Relaxed structures: P-6m2 NbN(10-10) on Pm-3m ScPt3(100)

2 cells of NbN(10-10) on 1 of ScPt3(100), with [1-21-3] along [010]; the film is strained by −2.2% and −4.7% in the plane and +2.0% along its normal. The learned potential PET-MAD placed the film on the substrate, for up to three pairs of terminations. DFT then relaxed up to 6 Å on each side of the interface, with the rest of the substrate held and the rest of the film rigid, and the same atoms of each slab alone.

The strained slab of P-6m2 NbN(10-10) alone (10 N and 10 Nb atoms), relaxed in r2SCAN+rVV10:
20
Lattice="3.9734 0 0 0 3.9734 0 0 0 25.6" pbc="T T F"
N 2.008 1.985 7.227
N 0.021 3.972 7.227
Nb 0.021 1.986 7.872
Nb 2.008 3.973 7.872
N 3.001 0.993 9.636
N 1.014 2.979 9.636
Nb 1.015 0.993 10.52
Nb 3.001 2.979 10.52
N 0.021 0 12.249
N 2.007 1.987 12.249
Nb 2.005 0.001 13.136
Nb 0.018 1.988 13.136
N 2.997 0.996 14.857
N 1.01 2.983 14.857
Nb 1.01 0.996 15.746
Nb 2.997 2.982 15.746
N 0.017 0.002 17.433
N 2.004 1.989 17.433
Nb 2.006 0.006 18.35
Nb 0.019 1.993 18.35

The interface (10 N, 10 Nb, 9 Pt and 3 Sc atoms), relaxed in r2SCAN+rVV10:
32
Lattice="3.9734 0 0 0 3.9734 0 0 0 38.4" pbc="T T F"
Sc 0 3.972 7.649
Pt 1.984 1.986 7.725
Pt 1.986 0.001 9.67
Pt 0.001 1.986 9.67
Pt 1.987 1.988 11.667
Sc 3.971 3.972 11.665
Pt 0.002 1.985 13.646
Pt 1.987 3.972 13.646
Pt 1.991 1.983 15.593
Sc 3.973 3.973 15.618
Pt 1.982 0.009 17.576
Pt 3.959 1.989 17.576
N 0.027 1.969 19.621
N 2.011 3.954 19.621
Nb 2.013 1.967 20.277
Nb 0.026 3.954 20.293
N 1.019 0.975 22.015
N 3.005 2.961 22.014
Nb 3.006 0.975 22.898
Nb 1.019 2.962 22.897
N 0.026 1.968 24.614
N 2.013 3.954 24.614
Nb 2.011 1.969 25.502
Nb 0.024 3.955 25.502
N 1.015 0.976 27.223
N 3.002 2.963 27.223
Nb 3.002 0.976 28.112
Nb 1.015 2.963 28.112
N 0.023 1.97 29.799
N 2.009 3.956 29.799
Nb 2.011 1.974 30.716
Nb 0.025 3.961 30.716
